Relaxed crystal structures

Y4AuS2 (Cmcm), relaxed in r2SCAN:
{"group": "Cmcm", "cell": {"a": 3.887, "b": 12.816, "c": 13.598}, "sites": [["Y", "4a", 0, 0, 0], ["Y", "4c", 0, 0.441, 0.25], ["Y", "8f", 0, 0.2748, 0.6219], ["Au", "4c", 0, 0.1125, 0.25], ["S", "8f", 0, 0.3631, 0.0596]]}

KBa4AuS4 (I4/mmm), relaxed in r2SCAN:
{"group": "I4/mmm", "cell": {"a": 4.547, "c": 32.43}, "sites": [["K", "2a", 0, 0, 0], ["Au", "2b", 0, 0, 0.5], ["S", "4e", 0, 0, 0.1019], ["Ba", "4e", 0, 0, 0.2003], ["S", "4e", 0, 0, 0.2996], ["Ba", "4e", 0, 0, 0.3972]]}

Ba4AuAsS3 (P63/mmc), relaxed in r2SCAN:
{"group": "P6_3/mmc", "cell": {"a": 4.553, "c": 31.392}, "sites": [["S", "2a", 0, 0, 0], ["Ba", "4f", "1/3", "2/3", 0.059], ["S", "4f", "1/3", "2/3", 0.618], ["Ba", "4e", 0, 0, 0.177], ["As", "2c", "1/3", "2/3", 0.25], ["Au", "2d", "1/3", "2/3", 0.75]]}

Sr4AuAsS2 (I4/mmm), relaxed in r2SCAN:
{"group": "I4/mmm", "cell": {"a": 6.19, "c": 12.463}, "sites": [["Au", "2a", 0, 0, 0], ["As", "2b", 0, 0, 0.5], ["Sr", "4c", 0, 0.5, 0], ["S", "4d", 0, 0.5, 0.25], ["Sr", "4e", 0, 0, 0.2611]]}

Sr2AuAs (I41/amd), no spin, relaxed in r2SCAN:
{"group": "I4_1/amd", "origin": 1, "cell": {"a": 6.332, "c": 12.948}, "sites": [["Au", "4a", 0, 0, 0], ["As", "4b", 0, 0, 0.5], ["Sr", "8e", 0, 0, 0.2643]]}

NaSr4AuS4 (Cmcm), relaxed in r2SCAN:
{"group": "Cmcm", "cell": {"a": 4.242, "b": 59.357, "c": 4.278}, "sites": [["Au", "4c", 0, 0.0156, 0.25], ["Sr", "4c", 0, 0.0718, 0.25], ["S", "4c", 0, 0.1226, 0.25], ["Sr", "4c", 0, 0.1736, 0.25], ["S", "4c", 0, 0.2245, 0.25], ["Sr", "4c", 0, 0.2755, 0.25], ["S", "4c", 0, 0.3264, 0.25], ["Sr", "4c", 0, 0.3773, 0.25], ["S", "4c", 0, 0.4278, 0.25], ["Na", "4c", 0, 0.4739, 0.25]]}

Rb3La2AuS4 (R-3m), relaxed in r2SCAN:
{"group": "R-3m", "cell": {"a": 4.343, "c": 59.418}, "sites": [["Au", "3a", 0, 0, 0], ["La", "6c", 0, 0, 0.1025], ["S", "6c", 0, 0, 0.2054], ["Rb", "6c", 0, 0, 0.2949], ["S", "6c", 0, 0, 0.4104], ["Rb", "3b", 0, 0, 0.5]]}

Rb3La2AuS4 (R-3m), relaxed in r2SCANh:
{"group": "R-3m", "cell": {"a": 4.339, "c": 59.462}, "sites": [["Au", "3a", 0, 0, 0], ["La", "6c", 0, 0, 0.1026], ["S", "6c", 0, 0, 0.2053], ["Rb", "6c", 0, 0, 0.2948], ["S", "6c", 0, 0, 0.4105], ["Rb", "3b", 0, 0, 0.5]]}

Rb3La2AuS4 (P21/m), relaxed in r2SCAN:
{"group": "P2_1/m", "cell": {"a": 7.464, "b": 4.372, "c": 20.141, "beta": 97.16}, "sites": [["Au", "2e", 0.121, 0.75, -0.0004], ["Rb", "2e", 0.2872, 0.25, 0.1186], ["Rb", "2e", 0.7849, 0.75, 0.1182], ["S", "2e", 0.6572, 0.25, 0.2335], ["S", "2e", 0.1577, 0.75, 0.2337], ["La", "2e", 0.0175, 0.25, 0.3091], ["La", "2e", 0.5173, 0.75, 0.3094], ["S", "2e", 0.3771, 0.25, 0.3851], ["S", "2e", 0.8771, 0.75, 0.3849], ["Rb", "2e", 0.7502, 0.25, 0.5]]}

Rb3La2AuS4 (P2/m), relaxed in r2SCAN:
{"group": "P2/m", "cell": {"a": 7.559, "b": 4.324, "c": 20.074, "beta": 97.26}, "sites": [["Au", "2m", 0.1891, 0, 0.0005], ["Rb", "2n", 0.0392, 0.5, 0.1151], ["Rb", "2m", 0.541, 0, 0.1193], ["S", "2n", 0.4127, 0.5, 0.2325], ["S", "2m", 0.9123, 0, 0.233], ["La", "2n", 0.7711, 0.5, 0.3089], ["La", "2m", 0.2702, 0, 0.3084], ["S", "2n", 0.1292, 0.5, 0.3845], ["S", "2m", 0.6284, 0, 0.3846], ["Rb", "1c", 0, 0, 0.5], ["Rb", "1h", 0.5, 0.5, 0.5]]}

Rb3Ac2AuS4 (P21/m), relaxed in r2SCAN:
{"group": "P2_1/m", "cell": {"a": 7.708, "b": 4.491, "c": 20.196, "beta": 97.67}, "sites": [["Au", "2e", 0.1135, 0.75, -0.0006], ["Rb", "2e", 0.2804, 0.25, 0.1171], ["Rb", "2e", 0.7852, 0.75, 0.1158], ["S", "2e", 0.6535, 0.25, 0.2294], ["S", "2e", 0.154, 0.75, 0.2304], ["Ac", "2e", 0.0153, 0.25, 0.3084], ["Ac", "2e", 0.5154, 0.75, 0.3084], ["S", "2e", 0.377, 0.25, 0.3867], ["S", "2e", 0.8766, 0.75, 0.3868], ["Rb", "2e", 0.7499, 0.25, 0.5001]]}

Cs3La2AuS4 (P21/m), relaxed in r2SCANh:
{"group": "P2_1/m", "cell": {"a": 7.492, "b": 4.4, "c": 21.235, "beta": 96.06}, "sites": [["Au", "2e", 0.1219, 0.75, 0.0003], ["Cs", "2e", 0.3039, 0.25, 0.1181], ["Cs", "2e", 0.7958, 0.75, 0.1211], ["S", "2e", 0.6671, 0.25, 0.239], ["S", "2e", 0.1679, 0.75, 0.2379], ["La", "2e", 0.0237, 0.25, 0.3094], ["La", "2e", 0.523, 0.75, 0.3099], ["S", "2e", 0.3787, 0.25, 0.3811], ["S", "2e", 0.8795, 0.75, 0.3807], ["Cs", "2e", 0.7506, 0.25, 0.4999]]}

Rb3La2AuS4 (P21/c), relaxed in r2SCANh:
{"group": "P2_1/a", "cell": {"a": 7.507, "b": 8.667, "c": 20.086, "beta": 97.25}, "sites": [["Au", "4e", 0.0838, 0.1487, -0.0003], ["Rb", "4e", 0.2912, 0.3873, 0.1173], ["Rb", "4e", 0.2874, 0.8873, 0.1174], ["S", "4e", 0.6602, 0.3729, 0.233], ["S", "4e", 0.6594, 0.8736, 0.2324], ["La", "4e", 0.0189, 0.3752, 0.3089], ["La", "4e", 0.0188, 0.8754, 0.3086], ["S", "4e", 0.3779, 0.3749, 0.3849], ["S", "4e", 0.3776, 0.8744, 0.3847], ["Rb", "4e", 0.7501, 0.3752, 0.5]]}

Rb3Ac2AuS4 (P21/c), relaxed in r2SCAN:
{"group": "P2_1/a", "cell": {"a": 7.746, "b": 8.941, "c": 20.109, "beta": 97.48}, "sites": [["Au", "4e", 0.0867, 0.1415, -0.0005], ["Rb", "4e", 0.2919, 0.3831, 0.1147], ["Rb", "4e", 0.2842, 0.8829, 0.1149], ["S", "4e", 0.6592, 0.3733, 0.2293], ["S", "4e", 0.6579, 0.8746, 0.2284], ["Ac", "4e", 0.0186, 0.3752, 0.3079], ["Ac", "4e", 0.0182, 0.8752, 0.3073], ["S", "4e", 0.3786, 0.3752, 0.3864], ["S", "4e", 0.378, 0.8743, 0.3862], ["Rb", "4e", 0.7502, 0.3751, 0.5]]}

Rb3Ac2AuS4 (R-3m), relaxed in r2SCAN:
{"group": "R-3m", "cell": {"a": 4.478, "c": 59.321}, "sites": [["Au", "3a", 0, 0, 0], ["Ac", "6c", 0, 0, 0.1021], ["S", "6c", 0, 0, 0.2048], ["Rb", "6c", 0, 0, 0.2958], ["S", "6c", 0, 0, 0.4091], ["Rb", "3b", 0, 0, 0.5]]}

Rb3Ac2AuS4 (P2/m), relaxed in r2SCAN:
{"group": "P2/m", "cell": {"a": 7.705, "b": 4.498, "c": 40.066, "beta": 93.66}, "sites": [["Rb", "1a", 0, 0, 0], ["Rb", "1e", 0.5, 0.5, 0], ["Au", "2n", 0.1555, 0.5, 0.0577], ["Au", "2m", 0.3812, 0, 0.0578], ["Rb", "2m", 0.0451, 0, 0.1163], ["Rb", "2n", 0.539, 0.5, 0.1158], ["S", "2m", 0.7293, 0, 0.1726], ["S", "2n", 0.2293, 0.5, 0.1732], ["Ac", "2m", 0.408, 0, 0.2122], ["Ac", "2n", 0.9079, 0.5, 0.2121], ["S", "2m", 0.0866, 0, 0.2513], ["S", "2n", 0.587, 0.5, 0.2514], ["Rb", "2m", 0.7718, 0, 0.3081], ["Rb", "2n", 0.2716, 0.5, 0.3081], ["S", "2m", 0.4569, 0, 0.3648], ["S", "2n", 0.9569, 0.5, 0.3648], ["Ac", "2m", 0.1357, 0, 0.404], ["Ac", "2n", 0.6357, 0.5, 0.404], ["S", "2m", 0.8145, 0, 0.4433], ["S", "2n", 0.3145, 0.5, 0.4433], ["Rb", "1g", 0.5, 0, 0.5], ["Rb", "1f", 0, 0.5, 0.5]]}
